Relaxed structures: P4/nmm BaHBr(101) on F-43m GaAs(110)

3 cells of BaHBr(101) on 5 of GaAs(110), with [1-1-1] along [1-11]; the film is strained by +0.7% and −4.1% in the plane and +1.3% along its normal. The learned potential PET-MAD placed the film on the substrate, for up to three pairs of terminations. DFT then relaxed up to 6 Å on each side of the interface, with the rest of the substrate held and the rest of the film rigid, and the same atoms of each slab alone.

The interface (60 As, 30 Ba, 30 Br, 60 Ga and 30 H atoms), relaxed in r2SCAN+rVV10:
210
Lattice="-7.9899 5.6497 0 -3.9949 -11.2994 0 0 0 56" pbc="T T F"
As -4.003 -10.071 6.531
As -7.998 -4.421 6.531
As -4.003 -4.421 6.531
As -7.998 1.229 6.531
As -4.003 1.229 6.531
Ga -6 -8.879 7.2
Ga -9.995 -3.229 7.2
Ga -6 -3.229 7.2
Ga -2.005 -3.229 7.2
Ga -6 2.421 7.2
Ga -3.996 -11.285 8.685
Ga -7.991 -5.635 8.685
Ga -3.996 -5.635 8.685
Ga -7.991 0.015 8.685
Ga -3.996 0.015 8.685
As -9.99 -7.053 8.785
As -5.995 -7.053 8.785
As -9.99 -1.403 8.785
As -5.995 -1.403 8.785
As -2 -1.403 8.785
As -3.996 -9.912 10.751
Ga -5.992 -8.489 10.782
As -7.991 -4.263 10.751
As -3.996 -4.263 10.751
Ga -9.988 -2.839 10.782
Ga -5.992 -2.839 10.782
Ga -1.998 -2.839 10.782
As -7.991 1.387 10.751
As -3.996 1.387 10.751
Ga -5.993 2.811 10.782
As -5.992 -7.062 12.764
Ga -7.99 -5.65 12.764
Ga -3.995 -5.65 12.764
As -9.987 -1.412 12.764
As -5.992 -1.412 12.764
As -1.998 -1.412 12.764
Ga -7.99 0 12.764
Ga -3.995 0 12.764
Ga 0 0 12.764
As -5.992 4.237 12.764
As -3.995 -9.887 14.761
Ga -5.992 -8.475 14.761
As -7.99 -4.237 14.761
As -3.995 -4.237 14.761
Ga -9.987 -2.825 14.761
Ga -5.992 -2.825 14.761
Ga -1.998 -2.825 14.761
As -7.99 1.412 14.761
As -3.995 1.412 14.761
Ga -5.992 2.825 14.761
As -5.992 -7.062 16.759
Ga -7.99 -5.65 16.759
Ga -3.995 -5.65 16.759
As -9.987 -1.412 16.759
As -5.992 -1.412 16.759
As -1.998 -1.412 16.759
Ga -7.99 0 16.759
Ga -3.995 0 16.759
Ga 0 0 16.759
As -5.992 4.237 16.759
As -3.995 -9.887 18.756
Ga -5.992 -8.475 18.756
As -7.99 -4.237 18.756
As -3.995 -4.237 18.756
Ga -9.987 -2.825 18.756
Ga -5.992 -2.825 18.756
Ga -1.998 -2.825 18.756
As -7.99 1.412 18.756
As -3.995 1.412 18.756
Ga -5.992 2.825 18.756
As -5.992 -7.062 20.754
Ga -7.99 -5.65 20.754
Ga -3.995 -5.65 20.754
As -9.987 -1.412 20.754
As -5.992 -1.412 20.754
As -1.998 -1.412 20.754
Ga -7.99 0 20.754
Ga -3.995 0 20.754
Ga 0 0 20.754
As -5.992 4.237 20.754
As -3.995 -9.887 22.751
Ga -5.992 -8.475 22.751
As -7.99 -4.237 22.751
As -3.995 -4.237 22.751
Ga -9.987 -2.825 22.751
Ga -5.992 -2.825 22.751
Ga -1.998 -2.825 22.751
As -7.99 1.412 22.751
As -3.995 1.412 22.751
Ga -5.992 2.825 22.751
Ga -7.963 -5.662 24.722
Ga -3.99 -5.644 24.742
Ga -7.989 -0.015 24.726
Ga -4.002 -0.015 24.732
Ga -7.987 5.62 24.716
As -5.972 -7.083 24.766
As -9.986 -1.424 24.753
As -5.995 -1.43 24.781
As -2 -1.435 24.776
As -5.977 4.223 24.777
As -3.973 -9.879 26.698
As -7.947 -4.249 26.702
As -4.005 -4.213 26.738
As -7.982 1.401 26.719
As -3.993 1.451 26.717
Ga -5.98 -8.463 26.811
Ga -9.944 -2.847 26.759
Ga -1.98 -2.837 26.815
Ga -6.015 2.831 26.822
Ga -5.979 -2.776 26.86
Ga -7.936 5.288 28.299
Ga -3.984 -0.306 28.356
Ga -7.994 -5.924 28.459
Ga -4.006 -5.907 28.467
Ga -8.008 -0.248 28.498
As -10.005 -1.587 28.807
As -5.996 -7.248 28.913
As -1.974 -1.506 28.914
As -5.961 -1.518 29.022
As -5.981 4.048 28.981
Br -8.192 -4.301 30.381
Br -8.36 1.306 30.616
Br -3.967 -4.627 30.669
H -3.344 0.326 31.263
H -3.349 -9.186 31.493
H -7.292 -1.581 31.844
Ba -5.793 -9.01 31.941
Ba -9.771 -1.486 32.081
Ba -5.784 0.338 32.118
Ba -2.21 -2.023 32.305
Ba -10.192 -5.593 32.519
Ba -6.229 -3.663 32.713
H -0.788 0.071 33.009
H -4.612 -1.735 33.237
H -8.784 -3.621 33.414
Br -7.214 -6.625 33.77
Br -7.186 2.862 33.853
Br -3.17 -4.706 34.045
Br -3.75 -8.363 34.586
Br -3.654 1.104 34.584
Br -7.618 -0.792 34.731
H -10.16 -5.636 35.22
H -2.149 -1.872 35.168
H -6.179 -3.766 35.337
Ba -0.721 0.13 35.925
Ba -8.734 -3.586 36.033
Ba -4.657 -1.728 35.986
Ba -5.079 -5.879 36.439
Ba -9.074 1.654 36.439
Ba -5.079 3.537 36.439
H -7.615 -5.734 37.192
H -3.62 -3.851 37.192
H -7.615 3.682 37.192
Br -6.103 -8.679 37.812
Br -10.098 -1.146 37.812
Br -6.103 0.738 37.812
Br -10.581 -4.776 38.517
Br -6.586 -2.893 38.517
Br -2.591 -1.01 38.517
H -5.072 -5.836 39.135
H -9.066 1.697 39.135
H -5.072 3.58 39.135
Ba -7.607 -5.69 39.888
Ba -3.612 -3.807 39.888
Ba -7.607 3.726 39.888
Ba -3.981 -7.95 40.337
Ba -7.976 -0.417 40.337
Ba -3.981 1.467 40.337
H -6.517 -7.804 41.09
H -2.522 -5.921 41.09
H -6.517 1.612 41.09
Br -9 -3.216 41.71
Br -5.005 -1.333 41.71
Br -1.01 0.55 41.71
Br -9.483 -6.847 42.415
Br -5.488 -4.963 42.415
Br -1.493 -3.08 42.415
H -3.974 -7.906 43.033
H -7.968 -0.373 43.033
H -3.974 1.51 43.033
Ba -6.509 -7.761 43.786
Ba -2.514 -5.878 43.786
Ba -6.509 1.655 43.786
Ba -10.873 -4.37 44.235
Ba -6.878 -2.487 44.235
Ba -2.883 -0.604 44.235
H -5.42 -9.889 44.979
H -9.415 -2.356 44.979
H -5.42 -0.473 44.979
Br -7.923 -5.286 45.637
Br -3.928 -3.402 45.637
Br -7.923 4.13 45.637
Br -4.388 -7.067 46.241
Br -8.383 0.466 46.241
Br -4.388 2.349 46.241
H -10.885 -4.336 47.034
H -6.89 -2.452 47.034
H -2.895 -0.569 47.034
Ba -5.427 -9.834 47.648
Ba -9.422 -2.301 47.648
Ba -5.427 -0.418 47.648
Ba -9.766 -6.553 48.215
Ba -5.771 -4.67 48.215
Ba -1.776 -2.787 48.215
H -8.376 -4.384 48.858
H -4.381 -2.501 48.858
H -0.386 -0.617 48.858
Br -6.824 -7.51 49.461
Br -2.829 -5.627 49.461
Br -6.824 1.906 49.461

The strained slab of P4/nmm BaHBr(101) alone (30 Ba, 30 Br and 30 H atoms), relaxed in r2SCAN+rVV10:
90
Lattice="-7.9899 5.6497 0 -3.9949 -11.2994 0 0 0 32" pbc="T T F"
Br -4.753 -6.102 6.644
Br -8.744 1.428 6.645
Br -4.752 3.311 6.643
H -11.196 -3.597 7.258
H -7.2 -1.714 7.258
H -3.203 0.172 7.26
Ba -5.803 -8.948 7.89
Ba -9.797 -1.417 7.887
Ba -5.801 0.466 7.889
Ba -10.15 -5.677 8.466
Ba -6.153 -3.792 8.467
Ba -2.158 -1.909 8.467
H -8.684 -3.655 9.063
H -4.689 -1.768 9.065
H -0.694 0.111 9.068
Br -7.192 -6.567 9.881
Br -3.198 -4.685 9.88
Br -7.192 2.846 9.88
Br -3.65 -8.349 10.474
Br -7.65 -0.818 10.474
Br -3.649 1.068 10.475
H -10.149 -5.632 11.133
H -6.152 -3.746 11.134
H -2.158 -1.863 11.137
Ba -8.684 -3.606 11.872
Ba -4.691 -1.722 11.875
Ba -0.695 0.16 11.873
Ba -5.078 -5.886 12.334
Ba -9.073 1.647 12.334
Ba -5.078 3.531 12.334
H -7.614 -5.74 13.087
H -3.619 -3.857 13.087
H -7.614 3.676 13.087
Br -6.102 -8.685 13.707
Br -10.097 -1.152 13.707
Br -6.102 0.731 13.707
Br -10.58 -4.783 14.413
Br -6.585 -2.899 14.413
Br -2.59 -1.016 14.413
H -5.07 -5.842 15.03
H -9.065 1.691 15.03
H -5.07 3.574 15.03
Ba -7.606 -5.697 15.784
Ba -3.611 -3.813 15.784
Ba -7.606 3.719 15.784
Ba -3.98 -7.956 16.232
Ba -7.975 -0.423 16.232
Ba -3.98 1.46 16.232
H -6.516 -7.811 16.985
H -2.521 -5.928 16.985
H -6.516 1.605 16.985
Br -8.999 -3.222 17.605
Br -5.004 -1.339 17.605
Br -1.009 0.544 17.605
Br -9.482 -6.853 18.311
Br -5.487 -4.97 18.311
Br -1.492 -3.087 18.311
H -3.972 -7.912 18.928
H -7.967 -0.379 18.928
H -3.972 1.504 18.928
Ba -6.508 -7.767 19.681
Ba -2.513 -5.884 19.681
Ba -6.508 1.649 19.681
Ba -10.872 -4.377 20.13
Ba -6.877 -2.493 20.13
Ba -2.882 -0.61 20.13
H -5.419 -9.895 20.874
H -9.414 -2.362 20.874
H -5.419 -0.479 20.874
Br -7.922 -5.292 21.532
Br -3.927 -3.409 21.532
Br -7.922 4.124 21.532
Br -4.387 -7.073 22.136
Br -8.382 0.46 22.136
Br -4.387 2.343 22.136
H -10.884 -4.342 22.93
H -6.889 -2.459 22.93
H -2.894 -0.575 22.93
Ba -5.426 -9.841 23.543
Ba -9.421 -2.308 23.543
Ba -5.426 -0.424 23.543
Ba -9.765 -6.559 24.11
Ba -5.77 -4.676 24.11
Ba -1.775 -2.793 24.11
H -8.374 -4.39 24.753
H -4.38 -2.507 24.753
H -0.385 -0.624 24.753
Br -6.823 -7.517 25.357
Br -2.828 -5.633 25.357
Br -6.823 1.9 25.357
